Relaxed crystal structures

RbNiCrF6 (Imma), relaxed in r2SCAN+U:
{"group": "Imma", "cell": {"a": 7.184, "b": 7.248, "c": 10.262}, "sites": [["Rb", "4e", 0, 0.25, 0.6107], ["Ni", "4c", 0.25, 0.25, 0.25], ["Cr", "4a", 0, 0, 0], ["F", "4e", 0, 0.25, 0.3282], ["F", "4e", 0, 0.25, 0.9369], ["F", "16j", 0.1911, 0.0468, 0.1232]]}

NiReF6 (Fm-3m), relaxed in r2SCAN+U:
{"group": "Fm-3m", "cell": {"a": 7.889}, "sites": [["Ni", "4a", 0, 0, 0], ["Re", "4b", 0.5, 0.5, 0.5], ["F", "24e", 0.2521, 0, 0]]}

KNiCrF6 (F-43m), relaxed in r2SCAN+U:
{"group": "F-43m", "cell": {"a": 7.841}, "sites": [["Ni", "4a", 0, 0, 0], ["Cr", "4b", 0.5, 0.5, 0.5], ["K", "4c", 0.25, 0.25, 0.25], ["F", "24f", 0.2555, 0, 0]]}

NiFeF6 (P21/c), relaxed in r2SCAN+U:
{"group": "P2_1/n", "cell": {"a": 4.963, "b": 5.203, "c": 7.385, "beta": 88.57}, "sites": [["Ni", "2a", 0, 0, 0], ["Fe", "2d", 0, 0, 0.5], ["F", "4e", 0.1822, 0.2958, 0.9462], ["F", "4e", 0.698, 0.1875, 0.0571], ["F", "4e", 0.1106, 0.0236, 0.2559]]}

KNiMoF6 (F-43m), relaxed in r2SCAN+U:
{"group": "F-43m", "cell": {"a": 8.12}, "sites": [["Ni", "4a", 0, 0, 0], ["Mo", "4b", 0.5, 0.5, 0.5], ["K", "4c", 0.25, 0.25, 0.25], ["F", "24f", 0.2461, 0, 0]]}

KNiCrF6 (Imma), relaxed in r2SCAN+U:
{"group": "Imma", "cell": {"a": 7.118, "b": 7.242, "c": 10.264}, "sites": [["K", "4e", 0, 0.25, 0.5934], ["Ni", "4c", 0.25, 0.25, 0.25], ["Cr", "4a", 0, 0, 0], ["F", "4e", 0, 0.25, 0.3302], ["F", "4e", 0, 0.25, 0.9374], ["F", "16j", 0.194, 0.0467, 0.1224]]}
